Relaxed structures from a DFT study of S on Cu's site at the 1/2⟨110⟩ edge dislocation in Cu (Fm-3m)

They can include metastable forms and reference structures, such as a clean host or a free molecule. Learned potentials proposed many of the starting structures, and made any amorphous part.

The defect in the dipole's cell (Cu743S), relaxed in PBEsol with the first 504 atoms held:
744
Lattice="39.2928 0 0 0.0652 24.6673 2.1821 0 0 8.7284" pbc="T T T"
Cu 5.089 1.185 0.643
Cu 7.713 1.241 0.63
Cu 12.999 1.242 0.629
Cu 15.63 1.194 0.639
Cu 10.354 1.254 0.627
Cu 18.799 7.198 0.646
Cu 26.096 0.787 0.714
Cu 28.706 0.751 0.716
Cu 23.487 0.863 0.704
Cu 20.872 0.974 0.684
Cu 2.47 1.083 0.664
Cu 18.251 1.096 0.66
Cu 4.413 7.314 0.707
Cu 16.393 7.328 0.745
Cu 6.801 7.376 0.841
Cu 14.007 7.36 0.882
Cu 9.194 7.347 0.952
Cu 11.606 7.337 0.968
Cu 11.69 3.262 1.247
Cu 1.09 3.043 1.344
Cu 19.637 3.057 1.338
Cu 3.714 3.163 1.313
Cu 6.355 3.248 1.277
Cu 14.358 3.248 1.267
Cu 17.007 3.177 1.303
Cu 9.016 3.266 1.251
Cu 25.071 9.005 1.345
Cu 27.552 8.967 1.328
Cu 27.433 2.8 1.384
Cu 30.016 2.782 1.385
Cu 32.599 2.797 1.386
Cu 35.184 2.846 1.381
Cu 22.25 2.94 1.364
Cu 24.846 2.852 1.379
Cu 37.776 2.931 1.367
Cu 22.6 9.085 1.366
Cu 20.147 9.207 1.397
Cu 3.089 9.328 1.43
Cu 17.708 9.346 1.448
Cu 22.742 15.31 1.433
Cu 5.526 9.432 1.498
Cu 15.269 9.433 1.52
Cu 20.303 15.45 1.482
Cu 15.375 15.643 1.532
Cu 17.848 15.568 1.511
Cu 7.921 15.679 1.546
Cu 12.893 15.679 1.548
Cu 10.399 9.442 1.607
Cu 12.832 9.444 1.587
Cu 7.966 9.455 1.571
Cu 10.407 15.689 1.554
Cu 10.356 5.27 1.825
Cu 13.034 5.269 1.841
Cu 4.961 5.233 1.935
Cu 15.742 5.24 1.909
Cu 7.671 5.276 1.856
Cu 21.044 5.02 2.031
Cu 38.989 5.01 2.039
Cu 2.3 5.124 2.001
Cu 18.425 5.138 1.986
Cu 28.745 4.833 2.072
Cu 31.298 4.831 2.073
Cu 23.625 4.925 2.056
Cu 26.189 4.862 2.068
Cu 33.853 4.858 2.071
Cu 36.414 4.918 2.061
Cu 23.883 11.112 2.106
Cu 26.346 11.054 2.075
Cu 21.429 11.22 2.137
Cu 24.061 17.325 2.143
Cu 18.982 11.357 2.171
Cu 4.266 11.46 2.203
Cu 6.72 11.522 2.248
Cu 16.533 11.468 2.212
Cu 21.652 17.459 2.234
Cu 24.803 23.457 2.235
Cu 22.181 23.559 2.213
Cu 19.561 23.681 2.189
Cu 3.9 23.779 2.171
Cu 16.947 23.789 2.17
Cu 6.506 23.856 2.16
Cu 9.114 23.892 2.158
Cu 11.727 23.894 2.159
Cu 14.338 23.862 2.16
Cu 9.175 11.532 2.286
Cu 11.625 11.528 2.291
Cu 14.078 11.518 2.26
Cu 19.193 17.585 2.266
Cu 6.636 17.729 2.274
Cu 14.188 17.732 2.275
Cu 16.699 17.677 2.273
Cu 9.154 17.755 2.276
Cu 11.671 17.755 2.277
Cu 3.779 1.138 2.835
Cu 6.399 1.22 2.817
Cu 14.316 1.224 2.814
Cu 16.941 1.15 2.831
Cu 9.031 1.251 2.81
Cu 11.678 1.251 2.809
Cu 24.998 6.94 2.784
Cu 27.512 6.899 2.781
Cu 30.03 6.886 2.78
Cu 32.547 6.896 2.782
Cu 35.064 6.934 2.784
Cu 22.495 7.017 2.787
Cu 37.572 7.008 2.784
Cu 0.765 7.115 2.794
Cu 20.02 7.13 2.805
Cu 3.209 7.248 2.841
Cu 25.143 13.148 2.826
Cu 24.791 0.82 2.893
Cu 27.4 0.765 2.898
Cu 22.18 0.915 2.877
Cu 1.16 1.023 2.858
Cu 19.562 1.036 2.854
Cu 17.591 7.269 2.869
Cu 22.69 13.235 2.871
Cu 20.244 13.369 2.907
Cu 17.794 13.494 2.938
Cu 5.608 7.36 2.953
Cu 15.2 7.36 2.996
Cu 5.47 13.57 2.965
Cu 7.936 13.607 2.993
Cu 10.403 13.612 3.007
Cu 12.869 13.604 2.997
Cu 15.334 13.572 2.97
Cu 20.692 19.578 3.042
Cu 18.099 19.684 3.009
Cu 7.864 19.8 2.985
Cu 10.417 19.815 2.985
Cu 12.971 19.803 2.987
Cu 15.529 19.76 2.993
Cu 12.81 7.347 3.118
Cu 7.995 7.365 3.088
Cu 23.334 19.458 3.099
Cu 10.399 7.336 3.155
Cu 7.683 3.263 3.444
Cu 10.353 3.264 3.428
Cu 13.026 3.259 3.437
Cu 20.946 2.996 3.534
Cu 39.077 2.984 3.539
Cu 2.4 3.104 3.512
Cu 18.324 3.12 3.504
Cu 5.032 3.214 3.477
Cu 15.685 3.222 3.467
Cu 23.833 9.04 3.537
Cu 26.311 8.982 3.518
Cu 28.795 8.958 3.506
Cu 26.14 2.821 3.565
Cu 28.725 2.787 3.567
Cu 31.308 2.786 3.568
Cu 33.891 2.817 3.567
Cu 23.549 2.892 3.555
Cu 36.479 2.884 3.558
Cu 21.371 9.142 3.562
Cu 1.87 9.259 3.587
Cu 18.926 9.278 3.602
Cu 4.307 9.389 3.643
Cu 23.96 15.253 3.582
Cu 21.523 15.38 3.643
Cu 14.05 9.445 3.74
Cu 16.489 9.4 3.664
Cu 6.747 9.452 3.719
Cu 19.077 15.513 3.68
Cu 16.613 15.611 3.704
Cu 6.678 15.664 3.721
Cu 9.164 15.687 3.733
Cu 11.65 15.686 3.735
Cu 14.135 15.665 3.723
Cu 22.108 21.536 3.732
Cu 19.487 21.659 3.703
Cu 6.545 21.821 3.673
Cu 14.296 21.827 3.674
Cu 16.885 21.76 3.683
Cu 9.128 21.856 3.671
Cu 11.711 21.858 3.672
Cu 9.183 9.448 3.778
Cu 11.615 9.441 3.786
Cu 24.745 21.429 3.769
Cu 9.018 5.274 4.016
Cu 11.693 5.269 4.009
Cu 17.093 5.196 4.133
Cu 6.315 5.265 4.074
Cu 14.385 5.262 4.051
Cu 24.909 4.889 4.246
Cu 35.132 4.884 4.25
Cu 22.338 4.968 4.228
Cu 37.699 4.961 4.234
Cu 0.993 5.065 4.204
Cu 19.741 5.077 4.194
Cu 3.622 5.183 4.154
Cu 27.468 4.844 4.253
Cu 30.021 4.828 4.255
Cu 32.575 4.841 4.255
Cu 25.114 11.077 4.273
Cu 22.654 11.16 4.304
Cu 20.205 11.288 4.336
Cu 5.203 23.822 4.347
Cu 15.642 23.831 4.346
Cu 7.809 23.879 4.34
Cu 10.42 23.897 4.341
Cu 13.033 23.882 4.341
Cu 17.758 11.419 4.373
Cu 5.492 11.499 4.407
Cu 15.305 11.501 4.418
Cu 22.862 17.388 4.38
Cu 20.428 17.526 4.438
Cu 26.115 23.425 4.424
Cu 23.492 23.503 4.407
Cu 20.87 23.62 4.383
Cu 18.253 23.739 4.361
Cu 7.948 11.531 4.452
Cu 10.4 11.53 4.475
Cu 12.851 11.526 4.461
Cu 17.949 17.636 4.453
Cu 7.895 17.745 4.457
Cu 12.93 17.747 4.459
Cu 15.445 17.709 4.456
Cu 10.413 17.758 4.459
Cu 20.872 0.974 5.048
Cu 2.47 1.083 5.029
Cu 18.251 1.096 5.024
Cu 5.089 1.185 5.007
Cu 7.713 1.241 4.994
Cu 12.999 1.242 4.993
Cu 15.63 1.194 5.003
Cu 10.354 1.254 4.991
Cu 26.254 6.915 4.964
Cu 28.771 6.889 4.962
Cu 31.288 6.888 4.963
Cu 33.806 6.911 4.966
Cu 23.744 6.974 4.967
Cu 36.32 6.966 4.966
Cu 21.253 7.069 4.975
Cu 38.819 7.058 4.969
Cu 1.993 7.179 4.992
Cu 18.799 7.198 5.011
Cu 23.916 13.183 5.031
Cu 26.096 0.787 5.079
Cu 28.706 0.751 5.08
Cu 23.487 0.863 5.068
Cu 4.413 7.314 5.071
Cu 16.393 7.328 5.109
Cu 21.467 13.3 5.072
Cu 19.02 13.436 5.105
Cu 16.565 13.54 5.136
Cu 6.801 7.376 5.206
Cu 14.007 7.36 5.246
Cu 6.703 13.594 5.162
Cu 9.17 13.612 5.185
Cu 11.636 13.61 5.187
Cu 14.101 13.593 5.167
Cu 22.005 19.517 5.248
Cu 19.391 19.634 5.205
Cu 16.812 19.727 5.182
Cu 6.586 19.781 5.169
Cu 9.141 19.811 5.166
Cu 11.694 19.812 5.167
Cu 14.249 19.785 5.171
Cu 9.194 7.347 5.316
Cu 11.606 7.337 5.332
Cu 24.681 19.411 5.322
Cu 6.355 3.248 5.641
Cu 14.358 3.248 5.632
Cu 9.016 3.266 5.615
Cu 11.69 3.262 5.612
Cu 27.433 2.8 5.749
Cu 35.184 2.846 5.746
Cu 22.25 2.94 5.728
Cu 24.846 2.852 5.743
Cu 37.776 2.931 5.731
Cu 1.09 3.043 5.708
Cu 19.637 3.057 5.702
Cu 3.714 3.163 5.677
Cu 17.007 3.177 5.668
Cu 25.071 9.005 5.709
Cu 27.552 8.967 5.693
Cu 22.6 9.085 5.73
Cu 30.016 2.782 5.75
Cu 32.599 2.797 5.75
Cu 20.147 9.207 5.761
Cu 3.089 9.328 5.794
Cu 17.708 9.346 5.812
Cu 22.742 15.31 5.798
Cu 20.303 15.45 5.846
Cu 5.526 9.432 5.862
Cu 15.269 9.433 5.884
Cu 7.966 9.455 5.936
Cu 15.375 15.643 5.896
Cu 17.848 15.568 5.875
Cu 7.921 15.679 5.91
Cu 10.407 15.689 5.918
Cu 12.893 15.679 5.912
Cu 23.424 21.477 5.933
Cu 20.795 21.598 5.898
Cu 18.184 21.713 5.874
Cu 5.251 21.791 5.859
Cu 7.837 21.843 5.854
Cu 13.003 21.847 5.855
Cu 15.589 21.798 5.86
Cu 10.42 21.861 5.854
Cu 10.399 9.442 5.971
Cu 12.832 9.444 5.951
Cu 7.671 5.276 6.22
Cu 10.356 5.27 6.189
Cu 13.034 5.268 6.205
Cu 18.425 5.138 6.35
Cu 4.961 5.233 6.299
Cu 15.742 5.24 6.273
Cu 28.745 4.833 6.436
Cu 31.298 4.831 6.437
Cu 23.625 4.925 6.421
Cu 26.189 4.862 6.432
Cu 33.853 4.858 6.435
Cu 36.414 4.918 6.425
Cu 21.044 5.02 6.395
Cu 38.989 5.01 6.403
Cu 2.3 5.124 6.365
Cu 26.346 11.054 6.439
Cu 23.883 11.112 6.471
Cu 21.429 11.22 6.501
Cu 18.982 11.357 6.535
Cu 24.061 17.325 6.507
Cu 3.9 23.779 6.536
Cu 16.947 23.789 6.534
Cu 6.506 23.856 6.524
Cu 9.114 23.892 6.523
Cu 11.727 23.894 6.523
Cu 14.338 23.862 6.525
Cu 4.266 11.46 6.567
Cu 6.72 11.522 6.612
Cu 9.175 11.532 6.65
Cu 14.078 11.518 6.624
Cu 16.533 11.468 6.577
Cu 21.652 17.459 6.599
Cu 19.193 17.585 6.631
Cu 6.636 17.729 6.638
Cu 14.188 17.732 6.639
Cu 16.699 17.677 6.637
Cu 9.154 17.755 6.641
Cu 11.671 17.755 6.642
Cu 24.803 23.457 6.599
Cu 22.181 23.559 6.577
Cu 19.561 23.681 6.553
Cu 11.625 11.528 6.655
Cu 24.998 6.94 7.148
Cu 27.512 6.899 7.145
Cu 30.03 6.886 7.144
Cu 32.547 6.896 7.146
Cu 35.064 6.934 7.148
Cu 37.572 7.008 7.148
Cu 22.18 0.915 7.241
Cu 1.16 1.023 7.222
Cu 19.562 1.036 7.218
Cu 3.779 1.138 7.199
Cu 6.399 1.22 7.181
Cu 14.316 1.224 7.178
Cu 16.941 1.15 7.195
Cu 9.031 1.251 7.173
Cu 11.678 1.251 7.173
Cu 22.495 7.017 7.151
Cu 0.765 7.115 7.157
Cu 20.02 7.13 7.168
Cu 3.209 7.248 7.204
Cu 17.591 7.269 7.233
Cu 25.143 13.148 7.19
Cu 22.69 13.235 7.235
Cu 24.791 0.82 7.256
Cu 27.4 0.765 7.262
Cu 5.608 7.36 7.316
Cu 20.244 13.369 7.271
Cu 17.794 13.494 7.303
Cu 5.47 13.57 7.33
Cu 15.334 13.572 7.334
Cu 7.864 19.8 7.349
Cu 10.417 19.815 7.349
Cu 15.2 7.36 7.36
Cu 7.936 13.607 7.357
Cu 10.403 13.612 7.371
Cu 12.869 13.604 7.362
Cu 20.692 19.578 7.406
Cu 18.099 19.684 7.374
Cu 12.971 19.803 7.351
Cu 15.529 19.76 7.357
Cu 10.399 7.336 7.519
Cu 12.809 7.347 7.482
Cu 7.995 7.365 7.452
Cu 23.334 19.458 7.463
Cu 5.032 3.214 7.841
Cu 15.685 3.222 7.83
Cu 7.683 3.263 7.808
Cu 10.353 3.264 7.792
Cu 13.026 3.259 7.801
Cu 26.14 2.821 7.929
Cu 28.725 2.787 7.931
Cu 31.308 2.786 7.932
Cu 33.891 2.817 7.931
Cu 23.549 2.892 7.919
Cu 36.479 2.884 7.921
Cu 20.946 2.996 7.898
Cu 39.077 2.984 7.902
Cu 2.4 3.104 7.875
Cu 18.324 3.12 7.868
Cu 23.833 9.04 7.901
Cu 26.311 8.982 7.882
Cu 28.795 8.958 7.869
Cu 21.371 9.142 7.926
Cu 23.96 15.253 7.947
Cu 1.87 9.259 7.951
Cu 18.926 9.278 7.965
Cu 4.307 9.389 8.007
Cu 16.489 9.4 8.028
Cu 21.523 15.379 8.007
Cu 19.077 15.513 8.045
Cu 6.545 21.821 8.037
Cu 14.296 21.827 8.038
Cu 16.885 21.76 8.048
Cu 9.128 21.856 8.036
Cu 11.711 21.858 8.036
Cu 9.183 9.448 8.142
Cu 14.05 9.445 8.104
Cu 6.747 9.452 8.083
Cu 16.613 15.611 8.069
Cu 6.678 15.664 8.086
Cu 9.164 15.687 8.098
Cu 11.65 15.686 8.099
Cu 14.135 15.665 8.088
Cu 24.745 21.429 8.134
Cu 22.108 21.536 8.097
Cu 19.487 21.659 8.067
Cu 11.615 9.441 8.15
Cu 6.315 5.265 8.438
Cu 9.018 5.274 8.38
Cu 11.693 5.269 8.373
Cu 14.385 5.262 8.414
Cu 3.622 5.183 8.518
Cu 17.093 5.196 8.497
Cu 27.468 4.844 8.616
Cu 30.021 4.828 8.618
Cu 32.575 4.841 8.619
Cu 24.909 4.889 8.609
Cu 35.132 4.884 8.613
Cu 22.338 4.968 8.592
Cu 37.699 4.961 8.597
Cu 0.993 5.065 8.568
Cu 19.741 5.077 8.558
Cu 25.114 11.077 8.637
Cu 22.654 11.16 8.668
Cu 20.205 11.288 8.699
Cu 17.758 11.419 8.737
Cu 22.862 17.388 8.744
Cu 20.87 23.62 8.748
Cu 18.253 23.739 8.725
Cu 5.203 23.822 8.711
Cu 15.642 23.831 8.711
Cu 7.809 23.879 8.705
Cu 10.42 23.897 8.706
Cu 13.033 23.882 8.706
Cu 5.492 11.499 8.771
Cu 7.948 11.531 8.816
Cu 10.4 11.53 8.839
Cu 12.851 11.526 8.825
Cu 15.305 11.501 8.782
Cu 20.428 17.526 8.803
Cu 17.949 17.636 8.818
Cu 7.895 17.745 8.822
Cu 12.93 17.747 8.823
Cu 15.445 17.709 8.821
Cu 10.413 17.758 8.824
Cu 26.115 23.425 8.789
Cu 23.492 23.503 8.771
Cu 26.254 6.915 9.328
Cu 28.771 6.889 9.326
Cu 31.288 6.888 9.327
Cu 33.806 6.911 9.329
Cu 23.744 6.974 9.331
Cu 36.32 6.966 9.33
Cu 21.253 7.069 9.338
Cu 38.819 7.058 9.332
Cu 1.993 7.179 9.356
Cu 23.916 13.183 9.396
Cu 21.467 13.3 9.436
Cu 19.02 13.436 9.47
Cu 16.565 13.54 9.501
Cu 6.703 13.594 9.527
Cu 9.17 13.612 9.549
Cu 14.101 13.593 9.532
Cu 16.812 19.727 9.546
Cu 6.586 19.781 9.534
Cu 9.141 19.811 9.531
Cu 11.694 19.812 9.532
Cu 14.249 19.785 9.536
Cu 11.636 13.61 9.552
Cu 22.005 19.517 9.613
Cu 19.391 19.634 9.57
Cu 24.681 19.411 9.687
Cu 18.184 21.713 10.239
Cu 5.251 21.791 10.224
Cu 7.837 21.843 10.218
Cu 13.003 21.847 10.22
Cu 15.589 21.798 10.224
Cu 10.42 21.861 10.219
Cu 23.424 21.477 10.297
Cu 20.795 21.598 10.263
Cu 31.322 0.751 0.715
Cu 33.928 0.781 0.716
Cu 36.531 0.854 0.703
Cu 39.142 0.962 0.685
Cu 30.037 8.955 1.321
Cu 32.524 8.961 1.328
Cu 35.008 8.994 1.343
Cu 37.483 9.072 1.36
Cu 0.648 9.19 1.385
Cu 25.18 15.216 1.362
Cu 34.933 15.169 1.387
Cu 37.38 15.283 1.447
Cu 0.519 15.437 1.486
Cu 2.97 15.559 1.513
Cu 5.439 15.64 1.531
Cu 28.853 17.304 1.911
Cu 31.273 17.306 1.904
Cu 26.451 17.28 2.008
Cu 33.686 17.27 1.988
Cu 28.811 11.034 2.053
Cu 31.277 11.03 2.054
Cu 33.745 11.044 2.075
Cu 36.21 11.096 2.104
Cu 38.666 11.201 2.132
Cu 1.819 11.341 2.163
Cu 36.081 17.297 2.197
Cu 38.469 17.449 2.246
Cu 27.427 23.407 2.248
Cu 32.719 23.4 2.242
Cu 35.339 23.447 2.229
Cu 37.957 23.545 2.209
Cu 1.287 23.671 2.19
Cu 1.634 17.576 2.27
Cu 4.127 17.67 2.273
Cu 30.066 23.4 2.252
Cu 27.597 13.119 2.781
Cu 30.048 13.113 2.762
Cu 32.499 13.108 2.784
Cu 34.957 13.124 2.835
Cu 30.012 0.748 2.897
Cu 32.625 0.76 2.898
Cu 35.229 0.812 2.893
Cu 37.836 0.905 2.877
Cu 37.413 13.211 2.875
Cu 0.563 13.356 2.905
Cu 3.011 13.484 2.937
Cu 0.154 19.569 3.039
Cu 2.741 19.675 3.008
Cu 5.307 19.754 2.992
Cu 36.805 19.451 3.094
Cu 26.034 19.383 3.179
Cu 28.72 19.375 3.226
Cu 31.375 19.378 3.237
Cu 34.081 19.378 3.186
Cu 31.281 8.954 3.505
Cu 33.767 8.974 3.517
Cu 36.247 9.028 3.533
Cu 26.4 15.199 3.507
Cu 28.835 15.202 3.453
Cu 31.265 15.198 3.458
Cu 33.703 15.189 3.505
Cu 38.715 9.125 3.553
Cu 36.151 15.229 3.589
Cu 38.588 15.368 3.653
Cu 1.738 15.505 3.683
Cu 4.2 15.606 3.705
Cu 38.032 21.53 3.725
Cu 1.359 21.651 3.702
Cu 3.957 21.752 3.684
Cu 27.395 21.387 3.802
Cu 30.057 21.388 3.815
Cu 32.732 21.384 3.795
Cu 35.391 21.419 3.76
Cu 27.645 17.291 4.132
Cu 30.055 17.308 4.078
Cu 32.469 17.296 4.102
Cu 27.578 11.041 4.244
Cu 30.044 11.031 4.232
Cu 32.51 11.03 4.245
Cu 34.978 11.06 4.274
Cu 37.44 11.139 4.302
Cu 0.597 11.272 4.329
Cu 25.256 17.287 4.259
Cu 34.859 17.275 4.255
Cu 3.041 11.406 4.365
Cu 37.254 17.382 4.406
Cu 0.398 17.517 4.444
Cu 28.745 23.398 4.433
Cu 31.395 23.396 4.428
Cu 34.03 23.414 4.423
Cu 36.649 23.495 4.401
Cu 39.271 23.611 4.381
Cu 2.595 23.728 4.363
Cu 2.877 17.628 4.456
Cu 5.381 17.704 4.456
Cu 28.823 13.115 4.949
Cu 31.273 13.112 4.949
Cu 26.37 13.128 4.984
Cu 33.726 13.113 4.982
Cu 36.185 13.163 5.032
Cu 31.32 0.75 5.079
Cu 33.927 0.782 5.079
Cu 36.531 0.856 5.068
Cu 39.143 0.963 5.05
Cu 38.633 13.285 5.071
Cu 1.786 13.425 5.104
Cu 4.24 13.533 5.133
Cu 38.143 19.513 5.232
Cu 1.453 19.625 5.204
Cu 4.026 19.718 5.181
Cu 35.457 19.403 5.317
Cu 27.382 19.374 5.392
Cu 30.049 19.377 5.414
Cu 32.723 19.378 5.392
Cu 30.049 15.202 5.629
Cu 30.038 8.954 5.686
Cu 32.524 8.961 5.693
Cu 35.008 8.995 5.708
Cu 37.483 9.071 5.726
Cu 0.648 9.191 5.749
Cu 25.18 15.216 5.727
Cu 27.618 15.198 5.657
Cu 32.484 15.19 5.655
Cu 34.924 15.19 5.721
Cu 37.364 15.296 5.805
Cu 0.512 15.44 5.853
Cu 2.966 15.56 5.877
Cu 5.438 15.641 5.895
Cu 36.717 21.475 5.917
Cu 0.054 21.593 5.895
Cu 2.661 21.704 5.875
Cu 26.067 21.4 5.97
Cu 28.726 21.385 5.993
Cu 31.395 21.385 5.989
Cu 34.067 21.385 5.964
Cu 28.849 17.304 6.277
Cu 31.262 17.305 6.263
Cu 33.643 17.273 6.313
Cu 28.812 11.035 6.418
Cu 31.278 11.032 6.417
Cu 33.745 11.046 6.44
Cu 26.45 17.28 6.374
Cu 36.209 11.099 6.47
Cu 38.666 11.206 6.496
Cu 1.819 11.341 6.528
Cu 36.043 17.313 6.515
Cu 38.458 17.456 6.61
Cu 1.628 17.576 6.635
Cu 4.125 17.67 6.638
Cu 27.428 23.406 6.612
Cu 30.071 23.394 6.613
Cu 32.715 23.399 6.608
Cu 35.34 23.449 6.597
Cu 37.96 23.551 6.574
Cu 1.288 23.671 6.554
Cu 27.598 13.119 7.146
Cu 30.049 13.117 7.126
Cu 32.499 13.111 7.145
Cu 37.835 0.905 7.242
Cu 34.957 13.135 7.192
Cu 37.412 13.218 7.235
Cu 30.013 0.748 7.262
Cu 32.625 0.761 7.261
Cu 35.228 0.813 7.257
Cu 0.563 13.357 7.271
Cu 3.012 13.484 7.3
Cu 36.865 19.48 7.423
Cu 0.161 19.572 7.4
Cu 2.741 19.675 7.373
Cu 5.307 19.754 7.355
Cu 26.033 19.384 7.543
Cu 34.071 19.387 7.538
Cu 28.722 19.375 7.59
Cu 31.383 19.374 7.591
Cu 28.839 15.204 7.819
Cu 31.273 15.203 7.818
Cu 31.281 8.957 7.869
Cu 33.767 8.974 7.881
Cu 36.247 9.028 7.898
Cu 38.715 9.128 7.917
Cu 26.402 15.2 7.87
Cu 33.704 15.172 7.872
Cu 36.151 15.218 7.955
Cu 38.582 15.37 8.013
Cu 1.736 15.504 8.048
Cu 3.958 21.751 8.048
Cu 4.199 15.606 8.068
Cu 35.402 21.41 8.122
Cu 38.041 21.539 8.096
Cu 1.36 21.651 8.068
Cu 27.395 21.387 8.165
Cu 30.06 21.386 8.176
Cu 32.732 21.379 8.164
Cu 30.075 17.312 8.441
Cu 27.656 17.292 8.496
Cu 32.489 17.295 8.481
Cu 27.579 11.042 8.608
Cu 30.044 11.031 8.596
Cu 32.512 11.035 8.608
Cu 34.978 11.061 8.637
Cu 25.261 17.288 8.622
S 34.851 17.385 8.592
Cu 37.439 11.144 8.665
Cu 0.598 11.27 8.692
Cu 3.042 11.406 8.729
Cu 39.273 23.612 8.748
Cu 2.595 23.728 8.727
Cu 37.233 17.379 8.759
Cu 0.38 17.518 8.809
Cu 2.868 17.627 8.819
Cu 5.378 17.704 8.82
Cu 28.747 23.398 8.796
Cu 31.395 23.394 8.792
Cu 34.032 23.416 8.783
Cu 36.648 23.494 8.767
Cu 26.371 13.128 9.348
Cu 28.824 13.117 9.313
Cu 31.272 13.11 9.314
Cu 33.728 13.115 9.35
Cu 36.186 13.164 9.398
Cu 38.638 13.28 9.436
Cu 1.788 13.423 9.467
Cu 4.24 13.533 9.497
Cu 4.026 19.718 9.545
Cu 38.135 19.508 9.606
Cu 1.45 19.624 9.569
Cu 35.459 19.395 9.688
Cu 27.381 19.374 9.755
Cu 30.046 19.379 9.78
Cu 32.669 19.397 9.79
Cu 27.618 15.199 10.02
Cu 30.051 15.203 9.995
Cu 32.479 15.182 10.028
Cu 2.66 21.704 10.238
Cu 26.068 21.4 10.334
Cu 34.067 21.382 10.322
Cu 36.71 21.461 10.287
Cu 39.345 21.589 10.263
Cu 28.725 21.388 10.357
Cu 31.38 21.401 10.361
